Relaxed structures: Fr2ZnTe2

One point defect at a time was put into Fr2ZnTe2: Zn vacancy; Te vacancy; H interstitial. The perfect cell has 30 atoms. Its lattice was held, and the atoms relaxed.

Fr2ZnTe2 (C2/c), relaxed in HSE06:
{"group": "C2/c", "cell": {"a": 10.818, "b": 15.566, "c": 7.256, "beta": 132.13}, "sites": [["Fr", "8f", 0.177, 0.3554, 0.6768], ["Te", "8f", 0.1734, 0.0953, 0.6734], ["Zn", "4e", 0, 0, 0.25]]}

Fr2ZnTe2 (C2/c), relaxed in PBEsol:
{"group": "C2/c", "cell": {"a": 10.602, "b": 15.296, "c": 7.132, "beta": 132.27}, "sites": [["Fr", "8f", 0.1776, 0.356, 0.6775], ["Te", "8f", 0.1752, 0.0964, 0.6752], ["Zn", "4e", 0, 0, 0.25]]}

A neutral Zn vacancy in Fr2ZnTe2 (C2/c), 30-atom cell, spin-polarized, relaxed in HSE06:
{"group": "C2", "cell": {"a": 10.818, "b": 15.566, "c": 16.582, "beta": 103.19}, "sites": [["Fr", "4c", 0.0244, 0.3949, 0.1446], ["Fr", "4c", 0.0412, 0.6047, 0.6389], ["Fr", "4c", 0.122, 0.8923, 0.1824], ["Fr", "4c", 0.1413, 0.1061, 0.6906], ["Fr", "4c", 0.1992, 0.8944, 0.4722], ["Fr", "4c", 0.2114, 0.1077, 0.9745], ["Te", "4c", 0.0103, 0.6602, 0.1429], ["Te", "4c", 0.0382, 0.3457, 0.641], ["Te", "4c", 0.1199, 0.1533, 0.1946], ["Te", "4c", 0.1416, 0.8472, 0.6867], ["Te", "4c", 0.1971, 0.1538, 0.4753], ["Te", "4c", 0.2018, 0.8398, 0.9633], ["Zn", "2b", 0, 0.2505, 0.5], ["Zn", "4c", 0.1598, 0.2499, 0.3355], ["Zn", "4c", 0.1831, 0.7498, 0.8236]]}

A neutral Zn vacancy in Fr2ZnTe2 (C2/c), 30-atom cell, spin-polarized, relaxed in PBEsol:
{"group": "C2", "cell": {"a": 10.602, "b": 15.296, "c": 16.278, "beta": 103.46}, "sites": [["Fr", "4c", 0.0291, 0.3962, 0.1443], ["Fr", "4c", 0.0403, 0.6042, 0.6408], ["Fr", "4c", 0.1236, 0.8916, 0.1827], ["Fr", "4c", 0.1367, 0.1056, 0.6914], ["Fr", "4c", 0.202, 0.8935, 0.4744], ["Fr", "4c", 0.2115, 0.1094, 0.9761], ["Te", "4c", 0.0195, 0.655, 0.1444], ["Te", "4c", 0.0365, 0.3455, 0.6416], ["Te", "4c", 0.125, 0.1533, 0.1924], ["Te", "4c", 0.1363, 0.8468, 0.6883], ["Te", "4c", 0.1986, 0.1523, 0.4751], ["Te", "4c", 0.2063, 0.8469, 0.9674], ["Zn", "2b", 0, 0.2495, 0.5], ["Zn", "4c", 0.1634, 0.2494, 0.334], ["Zn", "4c", 0.1755, 0.7505, 0.8291]]}

A neutral Zn vacancy in Fr2ZnTe2 (C2/c), 30-atom cell, spin-polarized, relaxed in r2SCAN:
{"group": "C2", "cell": {"a": 10.794, "b": 15.588, "c": 16.534, "beta": 103.07}, "sites": [["Fr", "4c", 0.0252, 0.3956, 0.1443], ["Fr", "4c", 0.0398, 0.6042, 0.6389], ["Fr", "4c", 0.1244, 0.893, 0.1839], ["Fr", "4c", 0.1402, 0.1054, 0.6912], ["Fr", "4c", 0.1993, 0.8947, 0.4726], ["Fr", "4c", 0.2095, 0.1072, 0.9745], ["Te", "4c", 0.0138, 0.6592, 0.1436], ["Te", "4c", 0.0365, 0.3452, 0.6407], ["Te", "4c", 0.123, 0.154, 0.1941], ["Te", "4c", 0.1403, 0.8463, 0.6878], ["Te", "4c", 0.1968, 0.1541, 0.4749], ["Te", "4c", 0.2025, 0.8411, 0.9645], ["Zn", "2b", 0, 0.2502, 0.5], ["Zn", "4c", 0.1612, 0.2498, 0.335], ["Zn", "4c", 0.1799, 0.75, 0.8254]]}

A neutral Te vacancy in Fr2ZnTe2 (C2/c), 30-atom cell, relaxed in HSE06:
29
Lattice="4.0117 -7.7832 -3.628 -4.0117 -7.7832 3.628 -8.0233 0 -14.5122" pbc="T T T"
Zn -3.982 -7.789 -15.864
Te -5.705 -9.554 -14.478
Fr -6.797 -5.639 -14.485
Zn -3.901 -7.733 -13.228
Te -2.568 -9.214 -11.076
Te -5.279 -6.293 -11.085
Fr -6.616 -9.909 -10.923
Fr -5.411 -2.387 -10.911
Fr -9.458 -5.615 -10.808
Te -10.679 -9.262 -10.694
Zn -3.939 -7.773 -9.235
Te -5.372 -9.199 -7.355
Fr -6.357 -5.433 -7.382
Fr -5.402 -13.317 -7.343
Fr -1.427 -10.007 -7.303
Te -2.587 -6.288 -7.335
Fr -2.545 -2.215 -7.281
Zn -3.993 -7.757 -5.48
Te -5.395 -6.27 -3.654
Fr 1.39 -10.021 -3.567
Te -2.653 -9.228 -3.628
Fr -1.448 -5.519 -3.586
Te -1.43 -1.437 -3.56
Fr -2.546 -13.282 -3.522
Te 2.688 -6.317 -3.391
Zn -4.04 -7.768 -1.774
Fr -1.557 -10.098 0.083
Te -2.686 -6.315 0.087
Zn -4.035 -7.793 1.979

A neutral Te vacancy in Fr2ZnTe2 (C2/c), 30-atom cell, relaxed in PBEsol:
29
Lattice="3.9227 -7.648 -3.5658 -3.9227 -7.648 3.5658 -7.8454 0 -14.2631" pbc="T T T"
Zn -3.87 -7.63 -15.583
Te -5.566 -9.372 -14.234
Fr -6.628 -5.526 -14.241
Zn -3.808 -7.588 -12.995
Te -2.511 -9.066 -10.892
Te -5.185 -6.191 -10.901
Fr -6.458 -9.766 -10.733
Fr -5.302 -2.347 -10.718
Fr -9.241 -5.513 -10.634
Te -10.43 -9.106 -10.506
Zn -3.859 -7.643 -9.07
Fr -6.239 -5.359 -7.255
Fr -5.297 -13.085 -7.213
Fr -1.407 -9.834 -7.18
Te -5.271 -9.058 -7.222
Te -2.52 -6.169 -7.208
Fr -2.486 -2.18 -7.154
Zn -3.907 -7.624 -5.382
Te -2.573 -9.083 -3.563
Te -5.295 -6.151 -3.589
Fr -2.489 -13.055 -3.464
Fr 1.372 -9.844 -3.512
Fr -1.42 -5.427 -3.526
Te -1.413 -1.421 -3.499
Te 2.622 -6.19 -3.332
Zn -3.952 -7.634 -1.748
Fr -1.524 -9.912 0.082
Te -2.609 -6.19 0.082
Zn -3.942 -7.655 1.941

A neutral Te vacancy in Fr2ZnTe2 (C2/c), 30-atom cell, relaxed in r2SCAN:
29
Lattice="4.007 -7.7942 -3.6155 -4.007 -7.7942 3.6155 -8.014 0 -14.462" pbc="T T T"
Zn -3.963 -7.785 -15.791
Te -5.672 -9.547 -14.435
Fr -6.79 -5.626 -14.438
Zn -3.895 -7.738 -13.198
Te -2.576 -9.227 -11.033
Te -5.281 -6.317 -11.049
Fr -6.609 -9.961 -10.879
Fr -5.404 -2.398 -10.865
Fr -9.433 -5.617 -10.772
Te -10.665 -9.267 -10.659
Zn -3.942 -7.786 -9.203
Fr -6.388 -5.454 -7.353
Fr -5.4 -13.332 -7.321
Fr -1.421 -10.028 -7.278
Te -5.365 -9.214 -7.322
Te -2.593 -6.302 -7.308
Fr -2.552 -2.23 -7.252
Zn -3.992 -7.769 -5.458
Fr 1.387 -10.04 -3.566
Te -2.65 -9.237 -3.615
Te -5.391 -6.285 -3.638
Fr -1.437 -5.522 -3.578
Fr -2.555 -13.297 -3.513
Te -1.422 -1.433 -3.549
Te 2.695 -6.323 -3.381
Zn -4.035 -7.778 -1.769
Fr -1.543 -10.109 0.079
Te -2.682 -6.325 0.083
Zn -4.024 -7.8 1.974

A neutral H interstitial in Fr2ZnTe2 (C2/c), 30-atom cell, spin-polarized, relaxed in HSE06:
{"group": "C2", "cell": {"a": 10.818, "b": 15.566, "c": 16.582, "beta": 103.19}, "sites": [["Fr", "4c", 0.0349, 0.0613, 0.6417], ["Fr", "4c", 0.035, 0.2723, 0.1425], ["Fr", "4c", 0.1317, 0.5612, 0.6908], ["Fr", "4c", 0.1318, 0.7723, 0.191], ["Fr", "4c", 0.2016, 0.772, 0.4758], ["Fr", "4c", 0.2018, 0.561, 0.9758], ["H", "2b", 0, 0.9155, 0.5], ["Te", "4c", 0.0325, 0.0121, 0.1411], ["Te", "4c", 0.0326, 0.3216, 0.6415], ["Te", "4c", 0.1335, 0.8222, 0.6912], ["Te", "4c", 0.1341, 0.512, 0.1921], ["Te", "4c", 0.1987, 0.8211, 0.974], ["Te", "4c", 0.1996, 0.5113, 0.4747], ["Zn", "2a", 0, 0.9167, 0], ["Zn", "2b", 0, 0.4161, 0.5], ["Zn", "4c", 0.1663, 0.4168, 0.3333], ["Zn", "4c", 0.1664, 0.917, 0.833]]}

A neutral H interstitial in Fr2ZnTe2 (C2/c), 30-atom cell, spin-polarized, relaxed in PBEsol:
{"group": "C2", "cell": {"a": 10.602, "b": 15.296, "c": 16.278, "beta": 103.46}, "sites": [["Fr", "4c", 0.0353, 0.2721, 0.1429], ["Fr", "4c", 0.0355, 0.0604, 0.6406], ["Fr", "4c", 0.1312, 0.7723, 0.191], ["Fr", "4c", 0.1315, 0.5613, 0.6905], ["Fr", "4c", 0.2008, 0.7731, 0.4764], ["Fr", "4c", 0.2027, 0.5608, 0.9762], ["H", "2b", 0, 0.9155, 0.5], ["Te", "4c", 0.0339, 0.0127, 0.1419], ["Te", "4c", 0.0347, 0.3208, 0.6423], ["Te", "4c", 0.1322, 0.5128, 0.1911], ["Te", "4c", 0.1322, 0.8221, 0.6901], ["Te", "4c", 0.1999, 0.8201, 0.9743], ["Te", "4c", 0.2008, 0.5118, 0.4753], ["Zn", "2a", 0, 0.9166, 0], ["Zn", "2b", 0, 0.4158, 0.5], ["Zn", "4c", 0.1652, 0.4169, 0.333], ["Zn", "4c", 0.1665, 0.9172, 0.8328]]}

A neutral H interstitial in Fr2ZnTe2 (C2/c), 30-atom cell, spin-polarized, relaxed in r2SCAN:
{"group": "C2", "cell": {"a": 10.794, "b": 15.588, "c": 16.534, "beta": 103.07}, "sites": [["Fr", "4c", 0.0342, 0.2719, 0.1422], ["Fr", "4c", 0.0343, 0.0613, 0.6413], ["Fr", "4c", 0.1323, 0.772, 0.1913], ["Fr", "4c", 0.1325, 0.5615, 0.6911], ["Fr", "4c", 0.2007, 0.772, 0.4755], ["Fr", "4c", 0.2012, 0.5613, 0.9755], ["H", "2b", 0, 0.9158, 0.5], ["Te", "4c", 0.032, 0.0118, 0.1409], ["Te", "4c", 0.0322, 0.3219, 0.6412], ["Te", "4c", 0.1344, 0.5117, 0.1923], ["Te", "4c", 0.1345, 0.8224, 0.6918], ["Te", "4c", 0.1984, 0.8214, 0.9739], ["Te", "4c", 0.1986, 0.5111, 0.4742], ["Zn", "2a", 0, 0.9166, 0], ["Zn", "2b", 0, 0.4161, 0.5], ["Zn", "4c", 0.166, 0.4168, 0.3332], ["Zn", "4c", 0.1665, 0.917, 0.8332]]}
